Relaxed structures: amorphous Ga37Sn33In30 oxide

A learned potential made each cell by melting and quenching, and DFT then relaxed it at 0 K.

A cell of the glass, with its volume free (Ga13In11O60Sn12), relaxed in r2SCAN+rVV10:
96
Lattice="10.6331 0 0 0 10.6331 0 0 0 10.6331" pbc="T T T"
In 8.052 1.847 0.149
Sn 2.656 5.407 0.088
O 3.592 7.129 0.117
O 3.977 1.412 0.201
Sn 7.955 5.475 0.183
O 8.708 10.243 0.442
Ga 5.223 10.582 0.383
O 6.378 8.882 0.474
O 4.259 4.353 0.724
Ga 5.303 7.376 0.728
Ga 0.05 6.949 0.937
O 3.738 9.458 0.942
O 0.984 0.759 0.974
Ga 10.355 10.162 1.162
Ga 3.55 2.691 1.436
O 9.432 5.753 1.429
O 9.419 2.667 1.547
O 1.784 3.164 1.519
O 1.512 6.018 1.616
O 0.37 8.562 1.815
O 7.039 4.552 1.904
Ga 7.622 9.688 2.035
O 6.243 0.286 2.108
Ga 5.257 4.661 2.525
O 5.315 6.701 2.463
O 4.966 2.711 2.585
In 2.625 9.283 2.601
O 9.374 0.038 2.824
In 0.524 1.758 2.775
O 8.242 8.261 2.946
In 8.39 3.624 3.177
O 3.379 4.688 3.372
Ga 1.895 5.823 3.392
O 2.84 7.464 3.629
O 3.8 0.081 3.676
Sn 9.983 8.919 3.776
O 1.083 10.102 3.757
Sn 5.442 1.207 3.864
O 7.265 2.04 4.166
O 1.94 2.067 4.312
O 9.866 2.489 4.325
Sn 4.743 7.036 4.391
O 0.213 7.259 4.421
O 0.792 4.76 4.462
O 5.558 5.03 4.512
O 8.477 5.041 4.79
Ga 3.759 4.138 5.127
In 2.368 0.225 5.271
O 4.671 2.536 5.28
In 8.694 1.01 5.35
O 8.909 9.566 5.43
O 6.503 7.254 5.498
O 4.073 8.656 5.506
Sn 0.739 2.945 5.633
Sn 10.154 5.825 5.63
Ga 6.928 5.403 5.733
O 6.035 0.142 5.799
O 3.539 6.034 5.76
Ga 7.779 8.387 6.267
O 0.232 1.071 6.439
O 1.344 9.244 6.401
O 2.425 3.703 6.45
Sn 2.441 7.578 6.453
In 5.984 2.149 6.806
O 8.867 6.945 6.813
O 10.296 4.12 6.861
O 3.542 0.488 6.954
O 7.99 1.878 7.077
O 0.862 6.491 7.196
Sn 4.89 9.577 7.15
O 6.672 4.407 7.263
Ga 0.416 10.316 7.692
O 6.77 8.91 7.763
O 3.601 8.082 7.972
In 8.669 3.547 8.127
Ga 2.017 4.243 8.157
O 9.585 9.285 8.297
O 4.808 2.534 8.433
Sn 9.97 7.144 8.588
O 1.873 2.492 8.839
O 3.483 5.152 8.821
Sn 3.336 1.186 8.876
O 9.139 5.351 9.109
O 4.523 10.138 9.147
O 1.684 10.431 9.059
In 5.402 4.403 9.194
O 9.593 2.092 9.381
Sn 7.747 9.369 9.505
O 1.045 4.724 9.742
O 6.741 0.542 9.834
In 2.739 8.763 9.774
O 7.286 3.657 9.943
O 0.834 7.51 9.923
O 8.608 7.62 10.071
O 6.174 6.156 10.223
In 0.544 2.709 10.501

A cell of the glass, with its volume free (Ga15In11O63Sn12), relaxed in r2SCAN+rVV10:
101
Lattice="10.8518 0 0 0 10.8518 0 0 0 10.8518" pbc="T T T"
O 0.51 9.178 0.123
O 3.711 2.267 0.177
Sn 5.434 8.511 0.293
O 4.466 10.239 0.257
Ga 10.402 4.107 0.391
O 9.084 5.56 0.375
Sn 5.333 1.114 0.525
O 3.449 7.712 0.466
Sn 1.829 1.787 0.765
Sn 7.161 4.825 0.918
Ga 4.008 5.828 0.93
O 7.14 0.394 1.095
Sn 8.866 1.561 1.174
O 5.762 6.588 1.157
O 5.214 4.167 1.334
Sn 2.024 8.802 1.394
O 10.81 2.034 1.611
O 8.877 8.787 1.722
O 2.07 10.826 1.673
O 0.943 7.183 1.804
In 9.568 6.86 1.926
O 7.916 3.198 2.011
O 0.042 4.586 2.158
O 6.11 8.791 2.259
O 3.101 5.285 2.495
Ga 7.593 9.937 2.492
O 5.185 1.734 2.591
O 2.5 2.502 2.673
O 7.667 5.771 2.708
O 8.855 0.507 2.938
Sn 4.198 3.593 3.024
Ga 6.318 7.076 3.054
O 3.185 8.954 3.073
Sn 1.202 5.856 3.276
In 0.463 2.798 3.509
In 2.674 0.156 3.649
O 10.273 6.754 3.835
In 7.874 3.876 4.025
Ga 5.819 1.077 4.196
O 6.794 10.363 4.247
O 5.794 4.168 4.277
O 0.943 0.986 4.373
O 5.014 6.732 4.403
O 7.544 7.755 4.454
Ga 3.494 8.012 4.647
Ga 8.721 0.981 4.727
O 0.946 4.419 4.728
O 9.575 2.687 4.77
O 2.17 6.752 4.811
O 4.115 1.053 4.931
Ga 9.025 6.858 5.142
O 7.122 1.922 5.206
O 3.475 3.925 5.248
Ga 6.573 8.948 5.44
O 2.312 9.596 5.478
O 8.575 5.107 5.552
O 9.426 10.454 5.639
O 4.765 8.917 5.778
Ga 2.188 5.266 5.993
Sn 5.322 5.308 5.986
In 0.616 0 6.098
O 9.835 7.841 6.444
Sn 3.773 2.398 6.568
In 10.016 3.938 6.624
Sn 3.672 10.233 6.845
O 3.685 6.037 6.936
O 2.329 0.984 7.025
O 7.22 9.073 7.134
O 5.43 3.559 7.181
O 0.765 5.298 7.162
O 4.939 0.84 7.346
O 6.712 6.147 7.33
Ga 9.053 9.621 7.33
In 6.752 1.699 7.649
O 10.767 2.319 7.828
O 8.22 3.145 7.774
O 10.829 10.044 7.861
Sn 10.552 6.859 8.036
O 8.352 0.461 8.07
O 2.973 3.315 8.166
Ga 7.645 4.831 8.358
O 9.418 5.295 8.409
O 3.253 9.21 8.445
Ga 6.951 7.9 8.564
Ga 1.474 2.481 8.802
In 3.342 7 8.819
O 9.076 8.129 8.835
O 1.306 7.495 8.93
Ga 9.353 1.754 8.987
In 1.43 9.756 9.248
O 5.282 7.576 9.288
In 4.645 3.648 9.569
O 6.044 2.042 9.734
O 1.616 0.922 9.801
O 6.58 4.776 9.858
O 3.565 5.319 10.083
O 7.158 8.917 10.198
O 1.111 3.447 10.442
O 9.563 0.483 10.459
O 9.076 2.965 10.474
In 9.2 9.327 10.581

A cell of the glass, with its volume free (Ga13In11O62Sn13), relaxed in r2SCAN+rVV10:
99
Lattice="10.7796 0 0 0 10.7796 0 0 0 10.7796" pbc="T T T"
O 7.208 4.22 0.031
Sn 5.546 3.049 0.229
O 9.462 8.328 0.203
O 1.789 10.097 0.347
In 9.999 6.132 0.486
In 4.125 0.136 0.564
O 4.627 4.94 0.593
Sn 6.548 6.034 0.612
O 0.945 7.17 0.744
O 6.481 8.128 0.658
O 3.64 2.123 0.875
O 3.446 7.442 1.086
O 10.403 4.264 1.359
O 0.118 0.957 1.54
O 7.943 10.572 1.481
O 8.33 2.308 1.632
O 2.265 4.504 1.72
O 8.337 6.495 1.729
Sn 8.218 8.631 1.72
O 4.779 9.915 2.182
O 5.648 3.075 2.288
Sn 1.968 6.489 2.342
In 1.034 10.086 2.446
Ga 9.208 0.901 2.535
O 5.988 5.988 2.606
In 4.808 7.789 2.69
Ga 7.321 2.95 3.013
In 0.715 3.536 2.993
In 4.217 4.35 2.996
O 1.647 8.267 3.235
O 9.697 9.84 3.155
O 6.985 8.34 3.27
O 3.527 6.188 3.536
O 0.625 5.57 3.702
O 10.029 2.225 3.808
O 2.741 2.972 3.764
Ga 7.521 6.476 3.79
O 7.231 1.292 3.92
O 7.821 4.488 3.903
In 5.995 10.194 3.879
O 2.165 10.638 4.128
O 9.154 7.341 4.436
O 4.502 8.662 4.61
O 4.787 0.692 5.035
Sn 2.566 8.738 5.014
Ga 9.264 9.267 4.953
Sn 2.935 1.478 5.051
Sn 10.775 6.522 5.395
O 7.52 9.824 5.377
O 5.592 3.338 5.559
O 6.795 6.32 5.627
O 0.234 8.605 5.626
Ga 6.394 1.588 5.674
O 1.187 2.043 5.828
Sn 9.966 2.071 5.824
O 2.112 6.913 5.786
O 10.049 0.112 5.948
Sn 7.415 4.388 5.889
O 9.387 5.009 6.101
O 8.045 2.476 6.182
O 2.471 9.738 6.787
O 3.498 1.665 7.099
O 2.463 4.172 7.236
Ga 7.345 9.865 7.24
O 6.251 0.602 7.302
O 4.387 5.948 7.334
Sn 0.354 9.793 7.313
In 4.564 3.773 7.392
O 9.059 9.143 7.431
O 0.363 6.185 7.453
O 10.32 2.968 7.64
Sn 6.271 6.609 7.632
In 4.309 10.52 7.601
Sn 2.402 6.148 7.662
O 5.887 8.651 7.674
O 6.681 4.596 7.765
In 1.584 2.384 7.897
Ga 10.004 4.777 7.857
O 0.927 0.44 8.597
O 7.864 6.987 8.885
O 0.197 8.611 8.964
O 2.796 7.677 9.058
Ga 9.021 8.401 9.15
O 4.284 3.188 9.388
O 7.53 9.778 9.418
O 9.662 4.917 9.619
O 4.475 9.873 9.612
O 2.356 5.317 9.716
O 5.444 6.767 9.675
Ga 5.944 8.704 9.691
O 9.353 1.259 10.028
O 1.155 2.542 10.052
Ga 1.549 8.433 10.231
Ga 3.709 6.471 10.317
Ga 0.457 0.787 10.419
Ga 7.757 0.467 10.546
O 6.087 1.205 10.61
Sn 2.668 3.628 10.706
In 9.259 3.226 10.765

A cell of the glass, with its volume free (Ga13In11O60Sn12), relaxed in r2SCAN+rVV10:
96
Lattice="10.5138 0 0 0 10.5138 0 0 0 10.5138" pbc="T T T"
Sn 9.201 9.716 0.013
O 7.868 5.498 0.065
O 3.617 8.982 0.161
Sn 6.344 4.093 0.344
Sn 1.02 1.94 0.532
O 2.759 6.306 0.531
Ga 5.575 9.694 0.508
O 1.904 3.723 0.759
O 5.348 5.824 0.789
O 4.828 2.851 0.851
O 7.566 10.316 1.019
Sn 9.524 6.445 1.322
In 1.819 8.063 1.255
O 10.236 8.477 1.409
O 9.979 2.533 1.625
In 8.083 1.701 1.97
Ga 6.24 6.943 2.063
O 8.02 7.505 2.173
O 5.504 8.638 2.158
O 6.823 3.444 2.286
O 4.514 0.559 2.44
O 1.734 1.381 2.362
In 2.426 4.709 2.478
O 9.085 4.951 2.551
O 0.781 6.357 2.611
Ga 5.164 2.362 2.712
O 9.445 0.407 3.03
O 2.517 8.835 3.091
In 9.153 8.91 3.347
O 4.094 3.669 3.439
Sn 2.849 0.223 3.517
O 6.158 5.825 3.515
Sn 0.116 1.979 3.574
O 6.607 1.293 3.659
Ga 7.587 4.574 3.71
O 3.225 6.204 3.705
O 1.032 3.761 3.841
In 5.953 9.816 3.768
Ga 10.29 5.196 4.033
O 8.937 2.875 4.245
Ga 4.632 5.187 4.444
Ga 1.839 7.326 4.354
O 0.249 8.392 4.435
O 7.696 9.263 4.824
O 1.339 0.809 4.856
O 8.68 5.534 4.978
O 3.859 1.153 5.086
O 6.532 3.796 5.326
O 0.859 5.945 5.391
In 7.572 1.927 5.457
O 4.966 9.336 5.524
O 4.917 6.16 6.011
O 2.42 8.153 6.002
In 0.748 9.571 6.022
Ga 2.681 2.22 6.112
O 3.255 4.056 6.083
O 9.287 0.617 6.16
Ga 1.528 4.684 6.496
O 0.941 2.867 6.587
Ga 4.712 0.334 6.683
In 7.785 4.848 6.669
Sn 4.293 7.9 6.78
Sn 8.033 9.564 6.815
O 6.587 0.723 6.973
O 9.764 8.586 7.141
O 6.754 8.207 7.496
O 3.792 1.716 7.572
O 8.489 2.895 7.637
In 4.557 4.797 7.643
O 1.199 0.258 7.7
Sn 10.185 1.642 7.69
O 3.891 9.587 7.885
O 1.388 5.493 8.136
O 8.958 5.798 8.105
O 6.452 5.409 8.211
O 4.028 6.779 8.445
In 0.063 7.098 8.363
O 8.587 0.288 8.771
O 5.875 3.108 8.844
Ga 7.113 1.589 8.897
Sn 7.312 6.987 9.025
O 3.384 4.007 9.143
Sn 2.349 9.89 9.175
O 0.215 2.712 9.306
Sn 4.209 2.188 9.543
In 9.226 4.145 9.52
O 1.338 8.244 9.528
O 8.932 7.916 9.749
O 5.613 0.608 9.767
Ga 1.952 5.007 9.887
O 2.682 1.104 10.144
Ga 4.286 7.142 10.239
O 6.03 8.026 10.186
O 0.07 5.632 10.332
O 0.426 0.108 10.426
O 7.837 2.658 10.398

A cell of the glass, with its volume free (Ga15In11O65Sn13), relaxed in r2SCAN+rVV10:
104
Lattice="10.8116 0 0 0 10.8116 0 0 0 10.8116" pbc="T T T"
O 1.532 1.191 0.011
O 7.597 9.133 0.092
O 2.464 3.789 0.239
O 5.017 5.368 0.159
O 0.039 5.791 0.226
Ga 0.527 10.233 0.428
In 3.538 0.866 0.648
O 5.103 2.234 0.563
O 7.893 6.261 0.655
O 10.455 8.471 0.717
O 10.073 2.938 0.965
Sn 8.63 7.974 1.325
O 5.067 10.34 1.315
O 8.007 1.426 1.369
Sn 1.256 2.846 1.463
In 8.7 4.527 1.616
O 2.141 10.039 1.613
In 3.747 8.685 1.721
Ga 6.417 2.182 1.805
O 10.393 0.089 1.929
Ga 5.468 5.356 1.918
Ga 0.87 6.124 1.856
O 6.688 4.039 2.082
O 2.468 6.991 2.211
O 2.852 1.911 2.401
O 9.883 6.28 2.608
O 5.406 7.125 2.601
Ga 9.39 1.505 2.681
O 1.155 4.482 2.723
O 4.148 4.794 3.114
O 8.091 8.467 3.158
In 1.184 0.071 3.306
O 0.4 2.103 3.323
O 8.727 3.157 3.439
O 5.85 1.738 3.511
In 4.125 2.825 3.882
Sn 3.68 6.586 3.926
O 3.74 8.674 3.898
Ga 6.596 7.515 4.09
O 8.463 0.642 4.154
O 7.567 5.878 4.31
Ga 9.396 6.197 4.387
Sn 0.825 3.697 4.568
O 10.706 9.998 4.728
Sn 7.384 2.298 4.759
O 2.366 0.392 4.941
Sn 8.719 9.58 4.914
O 2.137 6.061 5.019
O 2.662 3.275 5.285
O 6.838 8.946 5.313
Ga 3.32 9.694 5.331
O 5.728 3.755 5.402
O 10.367 4.966 5.386
O 5.225 6.711 5.357
O 9.649 7.671 5.45
Ga 6.905 5.165 6.019
O 0.345 2.451 6.163
O 8.224 3.615 6.165
O 1.953 8.75 6.24
O 4.153 1.494 6.305
O 6.951 1.201 6.425
Ga 2.21 1.641 6.436
Ga 0.378 9.748 6.516
Sn 1.929 6.738 6.841
O 4.406 9.749 6.81
O 7.552 6.707 6.919
O 9.364 9.756 6.984
In 4.403 3.422 7.062
In 5.847 8.031 7.062
Sn 10.112 3.771 7.319
Ga 9.354 7.167 7.264
Ga 5.419 0.489 7.369
O 1.318 4.905 7.414
O 1.375 0.173 7.609
Ga 7.266 2.658 7.647
O 3.587 7.444 7.795
O 0.377 7.579 7.761
O 6.551 4.451 7.968
O 2.477 2.431 8.22
O 9.482 5.44 8.189
O 8.924 2.324 8.303
O 6.434 9.734 8.279
O 5.585 2.155 8.402
In 2.956 9.472 8.523
O 3.944 4.654 8.675
In 8.559 9.912 8.942
Ga 0.937 1.408 9.029
O 6.009 7.043 8.968
O 0.205 3.16 9.148
O 9.115 7.807 9.107
Sn 1.953 4.256 9.219
In 7.697 5.854 9.305
O 4.182 0.08 9.46
Sn 4.186 6.58 9.599
O 2.138 6.325 9.672
O 10.154 0.39 9.83
O 7.348 0.683 9.75
Sn 0.295 7.386 9.834
O 1.334 9.162 9.8
In 5.567 3.609 9.944
Sn 8.815 1.982 10.34
Sn 5.882 9.992 10.303
O 7.743 3.767 10.39
O 4.223 8.4 10.476
